Relaxed point defects in Mg2Ge2AlP5 (I-4)

Each is one defect in a periodic cell, named by the atoms that it adds and removes. Nearby atoms may have rearranged, and its site needn't be the most stable one. Unless it was free, the lattice is the bulk crystal's, which may come from another functional.

P in place of one Ge atom (Al16Ge31Mg32P81, charge +1), loosely relaxed in r2SCAN:
160
Lattice="11.3797 0 0 0 11.3797 0 2.8449 2.8449 26.8335" pbc="T T T"
Ge 8.533 2.844 -0.001
Mg 0.002 5.687 -0.002
Mg 5.688 5.691 -0.003
Ge 2.844 8.534 -0.001
P 1.517 1.5 1.363
P 7.206 1.497 1.369
P 4.171 4.193 1.364
P 9.861 4.193 1.368
P 1.517 7.187 1.37
P 7.208 7.189 1.362
P 4.172 9.882 1.368
P 9.861 9.883 1.363
Al 5.688 2.846 2.629
Al 11.38 2.845 2.629
Al 5.691 8.534 2.628
Al 11.377 8.536 2.629
Al 2.846 5.689 2.684
Al 8.533 5.691 2.683
Al 2.843 11.382 2.682
Al 8.535 11.379 2.684
P 4.375 1.361 3.941
P 10.067 1.359 3.943
P 1.315 4.329 3.942
P 7.002 4.331 3.944
P 4.379 7.049 3.944
P 10.064 7.05 3.942
P 1.312 10.021 3.942
P 7.005 10.018 3.942
Mg 2.847 2.847 5.31
Mg 8.536 2.846 5.305
Ge 5.689 5.689 5.325
Ge 11.38 5.69 5.316
Mg 2.843 8.533 5.304
Mg 8.533 8.532 5.311
Ge 5.69 11.38 5.314
Ge 11.379 11.379 5.321
P 1.397 1.29 6.681
P 7.083 1.29 6.673
P 4.293 4.403 6.691
P 9.987 4.4 6.678
P 1.394 6.978 6.677
P 7.087 6.974 6.689
P 4.298 10.087 6.673
P 9.983 10.09 6.683
Ge 2.839 5.696 7.999
Ge 8.541 5.684 7.997
Ge 2.851 11.377 7.982
Ge 8.529 11.382 7.985
Mg 5.696 2.846 8.073
Mg 11.385 2.852 8.072
Mg 5.684 8.532 8.072
Mg 11.375 8.524 8.072
P 4.101 1.403 9.373
P 9.783 1.41 9.367
P 1.587 4.294 9.396
P 7.293 4.278 9.388
P 4.085 7.104 9.39
P 9.791 7.085 9.399
P 1.598 9.969 9.364
P 7.279 9.976 9.374
Ge 2.852 2.843 10.705
Ge 8.538 2.831 10.721
Mg 5.689 5.691 10.719
Ge 8.527 8.538 10.707
Ge 2.84 8.55 10.724
Mg 5.691 11.381 10.743
Mg 11.381 11.379 10.696
Mg 11.38 5.69 10.782
P 1.432 1.57 12.06
P 7.129 1.579 12.101
P 4.269 4.096 12.067
P 9.959 4.059 12.116
P 1.42 7.32 12.118
P 7.11 7.284 12.069
P 4.249 9.805 12.1
P 9.946 9.813 12.061
Ge 5.691 2.848 13.42
Ge 11.424 2.818 13.432
Mg 2.851 5.688 13.412
Mg 8.527 5.69 13.412
Ge 5.685 8.533 13.417
Ge 11.335 8.565 13.432
Mg 2.847 11.408 13.445
Mg 8.529 11.354 13.446
P 6.945 4.27 14.766
P 12.647 4.265 14.773
P 4.432 7.111 14.765
P 10.112 7.116 14.771
P 6.937 9.947 14.785
P 12.575 10.028 14.844
P 10.183 12.734 14.843
P 4.441 12.81 14.788
Mg 2.841 2.842 16.114
Mg 8.529 2.85 16.12
Ge 5.687 5.689 16.123
Ge 11.377 5.689 16.113
Mg 2.847 8.53 16.12
Mg 8.537 8.538 16.113
Ge 5.689 11.377 16.128
P 11.379 11.382 16.103
P 9.936 4.45 17.449
P 12.819 6.929 17.448
P 10.026 10.207 17.381
P 12.731 12.554 17.383
P 4.254 4.434 17.463
P 7.122 6.946 17.462
P 4.246 10.127 17.461
P 7.129 12.635 17.461
Mg 11.358 2.849 18.741
Mg 11.399 8.533 18.738
Mg 5.693 2.85 18.77
Ge 2.85 5.687 18.838
Ge 8.528 5.695 18.837
Mg 5.685 8.531 18.769
Ge 2.812 11.34 18.834
Ge 8.563 11.419 18.831
P 12.933 4.226 20.123
P 9.829 7.153 20.121
P 7.281 9.935 20.106
P 4.095 12.825 20.106
P 7.25 4.245 20.152
P 4.129 7.136 20.152
P 12.912 9.919 20.16
P 9.843 12.839 20.158
Ge 2.832 2.838 21.502
Ge 8.536 2.853 21.513
Mg 5.691 5.692 21.528
Mg 11.38 5.69 21.5
Ge 2.844 8.527 21.513
Ge 8.549 8.543 21.497
Mg 5.689 11.381 21.474
Mg 11.377 11.379 21.547
P 4.201 4.151 22.867
P 9.9 4.165 22.878
P 7.181 7.233 22.867
P 12.859 7.215 22.877
P 9.894 9.846 22.888
P 4.214 9.853 22.862
P 7.164 12.908 22.862
P 12.863 12.912 22.887
Al 2.843 5.685 24.14
Al 8.535 5.696 24.14
Al 2.852 11.379 24.142
Al 8.526 11.382 24.142
Al 5.685 2.841 24.192
Al 11.379 2.85 24.203
Al 5.693 8.539 24.193
Al 11.38 8.53 24.203
P 7.036 4.362 25.442
P 4.343 7.017 25.443
P 12.732 10.05 25.449
P 10.027 12.71 25.449
P 12.727 4.364 25.457
P 10.031 7.017 25.457
P 7.035 10.054 25.454
P 4.344 12.706 25.455
Mg 2.845 2.844 26.83
Mg 8.531 2.848 26.831
Ge 5.691 5.691 26.823
Ge 11.38 11.381 26.822

Mg in place of one P atom (Al16Ge32Mg33P79, charge +1), loosely relaxed in r2SCAN:
160
Lattice="11.3797 0 0 0 11.3797 0 2.8449 2.8449 26.8335" pbc="T T T"
Mg 0.011 5.718 0.006
Ge 2.848 8.556 -0.001
P 9.856 4.218 1.348
P 7.201 7.212 1.345
P 1.519 1.531 1.36
P 7.21 1.516 1.367
P 4.183 4.209 1.376
P 1.518 7.227 1.386
P 4.169 9.911 1.369
P 9.86 9.912 1.365
Al 5.712 2.866 2.639
Al 11.375 2.882 2.61
Al 8.516 5.71 2.649
Al 5.705 8.569 2.606
Al 11.379 8.589 2.635
Al 2.849 5.713 2.673
Al 2.849 11.428 2.667
Al 8.539 11.411 2.685
P 4.393 1.376 3.943
P 10.05 1.424 3.94
P 1.306 4.361 3.925
P 4.402 7.074 3.902
P 10.024 7.085 3.895
P 7.011 10.048 3.944
P 1.298 10.121 3.936
P 7.036 4.345 3.96
Ge 11.355 5.757 5.248
Mg 2.898 8.634 5.184
Mg 2.864 2.875 5.274
Ge 5.687 5.713 5.287
Mg 8.543 8.571 5.3
Ge 5.71 11.408 5.327
Ge 11.375 11.487 5.329
Mg 8.581 2.899 5.371
P 1.373 7.133 6.462
P 4.263 4.466 6.645
P 1.422 1.37 6.725
P 7.068 1.353 6.702
P 10.111 4.431 6.748
P 7.1 6.985 6.656
P 4.313 10.099 6.677
P 9.984 10.165 6.653
Ge 2.548 5.63 7.766
Ge 8.533 5.68 7.952
Mg 11.398 8.579 7.972
Ge 2.858 11.391 7.974
Ge 8.568 11.457 7.973
Mg 5.597 2.882 8.073
Mg 5.721 8.535 8.065
Mg 11.647 3.056 8.248
P 9.878 1.482 9.347
P 7.3 4.267 9.345
P 4.012 7.031 9.273
P 9.728 7.195 9.266
P 1.588 9.972 9.343
P 4.012 1.434 9.394
P 7.28 10.057 9.363
Mg 2.543 5.291 10.405
Ge 2.881 8.558 10.646
Ge 2.573 2.712 10.742
Ge 8.534 2.816 10.682
Mg 5.688 5.647 10.683
Ge 8.476 8.562 10.675
Mg 11.359 11.341 10.724
Mg 5.64 11.423 10.706
Mg 10.912 5.995 11.013
P 4.204 3.991 12.024
P 1.523 7.179 12.017
P 7.106 7.235 12.026
P 9.969 9.713 12.048
P 7.123 1.564 12.051
P 9.97 4.013 12.078
P 4.291 9.759 12.052
P 1.389 1.397 12.221
Ge 5.713 2.817 13.423
Mg 8.492 5.614 13.417
Ge 11.359 8.447 13.427
Ge 5.713 8.5 13.405
Mg 8.548 11.341 13.4
Ge 11.377 2.748 13.469
Mg 2.915 5.594 13.546
Mg 2.883 11.259 13.508
P 10.105 7.024 14.746
P 6.965 9.926 14.75
P 6.948 4.227 14.792
P 12.624 4.206 14.787
P 4.466 7.097 14.782
P 12.63 9.84 14.79
P 10.089 12.746 14.808
P 4.452 12.769 14.766
Mg 2.86 2.796 16.131
Ge 11.38 5.639 16.141
Ge 5.71 5.669 16.147
Mg 8.541 8.498 16.106
Ge 11.37 11.311 16.126
Ge 5.714 11.35 16.123
Mg 8.531 2.807 16.162
Mg 2.862 8.472 16.162
P 12.821 12.568 17.445
P 4.257 4.42 17.463
P 9.946 4.409 17.485
P 7.146 6.917 17.476
P 12.811 6.894 17.475
P 4.266 10.106 17.455
P 9.939 10.08 17.474
P 7.126 12.59 17.486
Mg 5.695 2.825 18.778
Mg 11.393 2.797 18.766
Mg 5.702 8.515 18.777
Mg 11.388 8.503 18.786
Ge 2.846 5.655 18.862
Ge 8.545 5.669 18.87
Ge 2.857 11.349 18.85
Ge 8.54 11.345 18.862
P 7.249 4.222 20.163
P 12.936 4.207 20.157
P 4.135 7.119 20.152
P 9.831 7.12 20.174
P 7.25 9.909 20.17
P 12.943 9.911 20.157
P 4.134 12.812 20.154
P 9.828 12.803 20.159
Ge 2.852 2.83 21.521
Ge 8.545 2.832 21.517
Mg 5.697 5.682 21.534
Mg 11.395 5.673 21.536
Ge 2.855 8.523 21.515
Ge 8.542 8.521 21.526
Mg 5.698 11.374 21.531
Mg 11.39 11.365 21.536
P 4.208 4.155 22.889
P 9.9 4.152 22.887
P 7.173 7.221 22.895
P 12.869 7.222 22.89
P 4.209 9.846 22.884
P 9.897 9.844 22.894
P 7.178 12.91 22.889
P 12.867 12.906 22.891
Al 8.539 5.69 24.145
Al 2.852 11.381 24.147
Al 11.387 2.848 24.203
Al 5.697 2.851 24.205
Al 2.853 5.696 24.151
Al 5.691 8.543 24.205
Al 11.386 8.538 24.208
Al 8.538 11.383 24.152
P 7.04 4.373 25.459
P 12.731 4.37 25.455
P 4.346 7.034 25.463
P 10.032 7.022 25.454
P 7.033 10.064 25.461
P 12.734 10.063 25.459
P 4.344 12.718 25.457
P 10.034 12.72 25.456
Mg 2.854 2.863 26.829
Mg 8.541 2.862 26.83
Ge 5.7 5.712 26.828
Ge 11.383 5.7 26.822
Mg 8.533 8.546 26.821
Ge 11.387 11.398 26.822

Mg in place of one P atom (Al16Ge32Mg33P79, charge +3), loosely relaxed in r2SCAN:
160
Lattice="11.3797 0 0 0 11.3797 0 2.8449 2.8449 26.8335" pbc="T T T"
Mg 5.656 5.703 0.01
P 9.805 4.223 1.345
P 4.149 9.881 1.348
P 1.472 1.525 1.352
P 7.136 1.508 1.364
P 4.107 4.202 1.409
P 7.181 7.21 1.376
P 1.476 7.255 1.368
P 9.827 9.908 1.373
Al 5.66 2.878 2.612
Al 11.309 2.866 2.573
Al 2.785 5.765 2.648
Al 5.655 8.538 2.62
Al 11.326 8.559 2.632
Al 2.777 11.356 2.566
Al 8.5 5.709 2.672
Al 8.469 11.383 2.651
P 9.954 1.424 3.873
P 6.957 4.348 3.947
P 1.214 4.393 3.883
P 10.035 7.071 3.947
P 6.989 10.003 3.946
P 4.313 1.284 3.998
P 4.352 7.067 3.96
P 1.256 10.112 3.999
Mg 3.206 3.384 4.852
Mg 8.487 2.886 5.297
Ge 5.718 5.745 5.339
Ge 11.34 5.721 5.326
Mg 2.793 8.485 5.312
Mg 8.56 8.571 5.318
Ge 5.766 11.355 5.371
Ge 11.257 11.609 5.359
Mg 2.541 11.693 5.647
P 7.106 1.293 6.706
P 4.359 4.437 6.729
P 10.003 4.376 6.653
P 1.375 6.962 6.698
P 7.147 6.989 6.684
P 4.282 10.101 6.734
P 10.014 10.152 6.678
Mg 11.427 2.692 7.875
Ge 2.817 5.662 8.004
Ge 8.589 5.683 8.006
Ge 8.538 11.36 8.022
Mg 5.756 2.855 8.107
Mg 5.714 8.442 8.122
Mg 11.403 8.577 8.075
Ge 3.045 11.351 8.343
P 9.847 1.378 9.331
P 1.603 4.116 9.265
P 7.346 4.286 9.378
P 4.072 7.05 9.389
P 9.835 7.103 9.36
P 7.294 9.934 9.371
P 1.64 9.952 9.447
P 4.242 1.467 9.548
Ge 8.611 2.848 10.703
Mg 11.413 5.601 10.652
Mg 5.713 5.659 10.736
Ge 8.551 8.492 10.729
Ge 2.849 2.855 10.813
Ge 2.868 8.454 10.805
Mg 11.39 11.372 10.781
Mg 5.785 11.272 10.852
P 1.428 1.576 12.112
P 7.151 1.613 12.054
P 4.272 4.136 12.11
P 9.993 4.101 12.073
P 1.391 7.21 12.068
P 7.109 7.256 12.066
P 4.268 9.744 12.116
P 9.96 9.763 12.064
Ge 5.708 2.851 13.44
Mg 8.54 5.671 13.425
Ge 11.366 8.498 13.437
Mg 8.549 11.36 13.432
Ge 11.381 2.84 13.458
Mg 2.845 5.695 13.491
Ge 5.716 8.501 13.468
Mg 2.845 11.353 13.461
P 6.958 4.268 14.782
P 12.631 4.264 14.795
P 4.438 7.113 14.805
P 10.103 7.095 14.781
P 12.623 9.931 14.768
P 6.959 9.957 14.773
P 4.448 12.791 14.754
P 10.11 12.795 14.775
Mg 2.86 2.831 16.123
Mg 8.536 2.839 16.143
Ge 5.693 5.679 16.149
Ge 11.369 5.686 16.146
Mg 2.838 8.536 16.146
Mg 8.532 8.524 16.143
Ge 5.695 11.377 16.134
Ge 11.371 11.362 16.129
P 4.247 4.436 17.474
P 9.936 4.442 17.483
P 7.118 6.934 17.482
P 12.806 6.937 17.472
P 4.25 10.139 17.467
P 9.933 10.132 17.474
P 7.121 12.626 17.472
P 12.811 12.622 17.451
Mg 5.685 2.839 18.781
Mg 11.376 2.833 18.769
Mg 5.675 8.533 18.778
Mg 11.369 8.531 18.779
Ge 2.83 5.684 18.853
Ge 8.525 5.687 18.864
Ge 2.838 11.38 18.851
Ge 8.525 11.38 18.857
P 7.225 4.247 20.166
P 12.914 4.245 20.159
P 4.108 7.144 20.159
P 9.806 7.144 20.167
P 7.227 9.939 20.16
P 12.918 9.941 20.156
P 4.114 12.836 20.163
P 9.81 12.832 20.162
Ge 2.822 2.853 21.51
Ge 8.519 2.851 21.51
Mg 5.665 5.698 21.522
Mg 11.362 5.694 21.528
Ge 2.823 8.544 21.509
Ge 8.514 8.544 21.509
Mg 5.675 11.389 21.527
Mg 11.364 11.387 21.527
P 4.168 4.179 22.891
P 9.867 4.169 22.892
P 7.144 7.238 22.882
P 12.835 7.24 22.891
P 4.179 9.862 22.886
P 9.871 9.858 22.887
P 7.153 12.929 22.896
P 12.838 12.931 22.891
Al 2.809 5.712 24.143
Al 8.504 5.708 24.126
Al 2.817 11.395 24.127
Al 8.512 11.385 24.135
Al 5.659 2.868 24.184
Al 11.349 2.857 24.194
Al 5.662 8.547 24.187
Al 11.349 8.55 24.198
P 4.311 12.732 25.445
P 7.005 4.387 25.454
P 12.682 4.384 25.463
P 4.306 7.048 25.466
P 9.98 7.041 25.46
P 7.012 10.054 25.462
P 12.702 10.071 25.455
P 10.005 12.718 25.46
Mg 8.493 2.852 26.785
Mg 14.18 2.859 26.797
Ge 5.651 5.709 26.805
Ge 11.324 5.712 26.81
Mg 14.188 8.565 26.821
Ge 5.659 11.4 26.786
Ge 11.354 11.39 26.815

Mg in place of one P atom (Al16Ge32Mg33P79, charge -1), loosely relaxed in r2SCAN:
160
Lattice="11.3797 0 0 0 11.3797 0 2.8449 2.8449 26.8335" pbc="T T T"
Mg 0.02 0.027 0.001
Mg 5.712 0.025 0.008
Ge 2.868 2.871 0.009
Mg 0.036 5.731 0.009
Mg 5.697 5.708 -0.001
Ge 2.861 8.559 0.016
P 9.896 4.214 1.334
P 7.223 7.218 1.334
P 1.534 1.527 1.364
P 7.235 1.512 1.372
P 4.199 4.211 1.382
P 1.532 7.233 1.403
P 4.188 9.917 1.374
P 9.88 9.924 1.372
Al 5.732 2.863 2.647
Al 11.395 2.875 2.629
Al 8.56 5.717 2.627
Al 5.728 8.568 2.61
Al 2.864 5.707 2.694
Al 11.396 8.605 2.661
Al 2.863 11.427 2.684
Al 8.565 11.415 2.711
P 4.409 1.369 3.944
P 7.102 4.341 3.906
P 1.32 4.354 3.934
P 4.44 7.058 3.887
P 10.037 7.094 3.89
P 7.031 10.045 3.943
P 10.083 1.415 3.964
P 1.313 10.136 3.961
Ge 5.769 5.7 5.247
Mg 2.906 8.6 5.177
Mg 2.873 2.854 5.308
Ge 11.349 5.748 5.258
Mg 8.566 8.58 5.328
Ge 5.722 11.393 5.34
Mg 8.61 2.903 5.383
Ge 11.406 11.501 5.403
P 1.387 7.105 6.455
P 4.364 4.443 6.559
P 7.118 6.985 6.647
P 7.098 1.341 6.682
P 4.315 10.065 6.652
P 10.003 10.156 6.691
P 1.423 1.411 6.816
P 10.13 4.415 6.76
Ge 2.578 5.503 7.649
Ge 8.546 5.681 7.964
Mg 11.404 8.517 8.014
Ge 2.876 11.357 7.981
Ge 8.572 11.46 8.013
Mg 5.628 2.858 8.066
Mg 5.677 8.477 8.082
Mg 11.803 3.316 8.432
P 3.943 6.939 9.248
P 9.897 1.533 9.327
P 9.717 7.171 9.309
P 1.586 9.948 9.345
P 4.127 1.318 9.383
P 7.297 4.259 9.354
P 7.257 10.024 9.358
Mg 2.363 5.168 10.246
Ge 2.786 8.435 10.649
Ge 2.655 2.629 10.652
Ge 8.52 2.791 10.713
Mg 5.636 5.615 10.673
Mg 11.03 5.647 10.695
Ge 8.468 8.542 10.688
Mg 11.329 11.335 10.703
Mg 5.641 11.31 10.769
P 1.343 7.081 11.936
P 4.182 3.961 11.996
P 7.054 7.226 12.019
P 7.091 1.528 12.069
P 4.193 9.684 12.061
P 9.942 9.719 12.053
P 1.378 1.405 12.18
P 9.864 4.021 12.162
Ge 5.678 2.819 13.406
Ge 11.365 2.765 13.435
Mg 2.839 5.61 13.428
Mg 8.48 5.682 13.432
Ge 5.663 8.481 13.404
Ge 11.412 8.471 13.408
Mg 8.556 11.336 13.416
Mg 2.824 11.253 13.5
P 6.932 9.915 14.749
P 6.915 4.247 14.783
P 12.616 4.214 14.778
P 4.396 7.08 14.769
P 10.101 7.08 14.757
P 4.42 12.765 14.758
P 10.095 12.774 14.816
P 12.589 9.901 14.853
Mg 2.845 2.814 16.119
Mg 8.518 2.837 16.125
Ge 5.666 5.672 16.129
Ge 11.359 5.662 16.107
Mg 2.834 8.509 16.147
Mg 8.546 8.526 16.108
Ge 5.693 11.358 16.108
Ge 11.383 11.381 16.165
P 4.241 4.421 17.481
P 9.938 4.423 17.478
P 7.114 6.933 17.461
P 12.797 6.904 17.471
P 4.257 10.123 17.47
P 9.934 10.127 17.49
P 7.114 12.611 17.471
P 12.814 12.647 17.514
Mg 5.691 2.836 18.773
Mg 11.378 2.856 18.804
Ge 8.532 5.69 18.841
Mg 5.692 8.531 18.777
Mg 11.384 8.528 18.764
Ge 2.83 5.671 18.854
Ge 2.855 11.383 18.853
Ge 8.523 11.371 18.856
P 7.244 4.244 20.161
P 12.933 4.247 20.197
P 4.129 7.131 20.156
P 9.823 7.139 20.16
P 7.236 9.932 20.179
P 12.941 9.93 20.158
P 4.142 12.829 20.176
P 9.815 12.823 20.169
Ge 2.855 2.849 21.528
Ge 8.536 2.852 21.516
Mg 5.694 5.697 21.531
Mg 11.381 5.71 21.547
Ge 2.852 8.54 21.511
Ge 8.541 8.54 21.516
Mg 5.697 11.39 21.548
Mg 11.387 11.383 21.528
P 4.216 4.168 22.903
P 9.897 4.168 22.891
P 7.182 7.231 22.894
P 12.873 7.241 22.902
P 4.21 9.853 22.893
P 9.901 9.856 22.897
P 7.182 12.926 22.904
P 12.871 12.917 22.895
Al 5.702 2.861 24.219
Al 11.389 2.861 24.201
Al 2.86 5.711 24.157
Al 8.545 5.703 24.153
Al 5.701 8.551 24.205
Al 11.392 8.556 24.217
Al 2.86 11.393 24.151
Al 8.547 11.394 24.157
P 7.051 4.381 25.469
P 12.74 4.376 25.453
P 4.363 7.041 25.468
P 10.043 7.032 25.462
P 7.042 10.071 25.465
P 12.746 10.075 25.466
P 4.354 12.72 25.468
P 10.046 12.73 25.459
Ge 11.399 5.705 26.828
Ge 11.405 11.415 26.83

Mg in place of one P atom (Al16Ge32Mg33P79, charge +2, atomic moments summing to 0.5 μB), loosely relaxed in r2SCAN:
160
Lattice="11.3797 0 0 0 11.3797 0 2.8449 2.8449 26.8335" pbc="T T T"
Mg 5.655 5.702 0.013
P 9.802 4.225 1.338
P 1.469 1.523 1.353
P 7.119 1.505 1.356
P 4.109 4.203 1.409
P 7.179 7.203 1.377
P 1.472 7.255 1.372
P 4.145 9.884 1.352
P 9.823 9.903 1.375
Al 5.653 2.875 2.62
Al 11.297 2.864 2.575
Al 5.652 8.535 2.623
Al 11.329 8.566 2.648
Al 2.772 11.356 2.581
Al 8.452 11.383 2.644
Al 8.501 5.706 2.676
Al 2.785 5.763 2.653
P 9.931 1.419 3.85
P 6.956 4.348 3.948
P 1.215 4.387 3.88
P 10.032 7.069 3.949
P 6.98 10.003 3.942
P 4.306 1.284 4.007
P 4.349 7.065 3.962
P 1.245 10.122 4.009
Mg 3.185 3.366 4.887
Mg 8.489 2.883 5.3
Ge 5.718 5.746 5.345
Ge 11.342 5.718 5.327
Mg 2.807 8.502 5.327
Mg 8.556 8.578 5.322
Ge 5.755 11.344 5.383
Ge 11.247 11.665 5.37
Mg 2.526 11.681 5.666
P 7.104 1.294 6.706
P 4.363 4.437 6.736
P 10.015 4.367 6.66
P 1.374 6.967 6.693
P 7.149 6.988 6.691
P 4.289 10.099 6.743
P 10.008 10.165 6.664
Mg 11.466 2.649 7.843
Ge 2.815 5.667 8.004
Ge 8.593 5.675 8.009
Ge 8.538 11.358 8.025
Mg 5.739 2.838 8.128
Mg 5.703 8.458 8.116
Mg 11.404 8.599 8.069
Ge 2.961 11.451 8.286
P 9.858 1.379 9.324
P 1.606 4.109 9.257
P 7.348 4.278 9.379
P 4.073 7.051 9.389
P 9.843 7.105 9.353
P 7.292 9.935 9.378
P 1.646 9.957 9.436
P 4.25 1.444 9.579
Mg 11.428 5.606 10.643
Ge 8.621 2.845 10.702
Mg 5.715 5.662 10.73
Ge 8.555 8.494 10.723
Ge 2.87 2.857 10.803
Ge 2.863 8.478 10.786
Mg 11.396 11.359 10.773
Mg 5.79 11.289 10.86
P 1.43 1.581 12.1
P 7.18 1.608 12.067
P 4.28 4.142 12.114
P 10.002 4.109 12.066
P 1.405 7.213 12.064
P 7.117 7.254 12.064
P 4.275 9.746 12.113
P 9.962 9.759 12.07
Ge 5.719 2.848 13.427
Ge 11.391 2.846 13.448
Mg 8.543 5.669 13.421
Ge 11.374 8.494 13.43
Mg 2.849 11.359 13.444
Mg 8.56 11.36 13.442
Mg 2.844 5.696 13.488
Ge 5.714 8.5 13.456
P 4.454 12.792 14.75
P 6.959 4.265 14.781
P 12.638 4.259 14.801
P 4.441 7.113 14.805
P 10.103 7.098 14.779
P 12.63 9.934 14.762
P 6.959 9.951 14.773
P 10.124 12.8 14.776
Mg 2.864 2.828 16.121
Mg 8.539 2.839 16.136
Ge 5.693 5.678 16.143
Ge 11.369 5.686 16.137
Mg 2.837 8.536 16.138
Mg 8.532 8.526 16.141
Ge 5.695 11.374 16.128
Ge 11.379 11.366 16.125
P 4.25 4.436 17.475
P 9.937 4.443 17.48
P 7.117 6.932 17.482
P 12.804 6.936 17.472
P 4.25 10.135 17.467
P 9.94 10.131 17.472
P 7.119 12.629 17.47
P 12.816 12.62 17.457
Mg 5.681 2.839 18.781
Mg 11.373 2.833 18.764
Ge 2.831 5.686 18.85
Mg 5.677 8.534 18.775
Mg 11.369 8.531 18.779
Ge 8.525 11.379 18.849
Ge 8.524 5.686 18.861
Ge 2.839 11.38 18.851
P 7.228 4.243 20.169
P 12.913 4.243 20.155
P 4.112 7.142 20.159
P 9.808 7.139 20.168
P 7.228 9.94 20.16
P 12.919 9.94 20.16
P 4.115 12.834 20.169
P 9.807 12.83 20.162
Ge 8.518 2.848 21.513
Ge 2.821 2.856 21.51
Mg 5.665 5.695 21.524
Mg 11.363 5.691 21.529
Ge 2.822 8.54 21.509
Ge 8.513 8.541 21.506
Mg 5.674 11.386 21.53
Mg 11.361 11.385 21.527
P 4.168 4.177 22.895
P 9.867 4.168 22.895
P 7.143 7.237 22.883
P 12.835 7.238 22.895
P 4.179 9.856 22.889
P 9.868 9.855 22.888
P 7.154 12.923 22.899
P 12.837 12.929 22.89
Al 2.806 5.708 24.148
Al 8.5 5.706 24.127
Al 2.817 11.394 24.129
Al 8.514 11.383 24.142
Al 5.657 2.863 24.185
Al 11.35 2.855 24.197
Al 5.661 8.544 24.193
Al 11.347 8.549 24.199
P 6.998 4.385 25.449
P 4.309 12.729 25.449
P 12.679 4.382 25.469
P 4.305 7.043 25.469
P 9.977 7.042 25.457
P 7.011 10.053 25.463
P 12.702 10.068 25.453
P 10.008 12.715 25.463
Mg 8.484 2.849 26.78
Mg 14.177 2.855 26.805
Ge 5.651 5.707 26.812
Ge 11.314 5.712 26.814
Mg 14.189 8.567 26.823
Ge 5.659 11.399 26.794
Ge 11.356 11.384 26.82
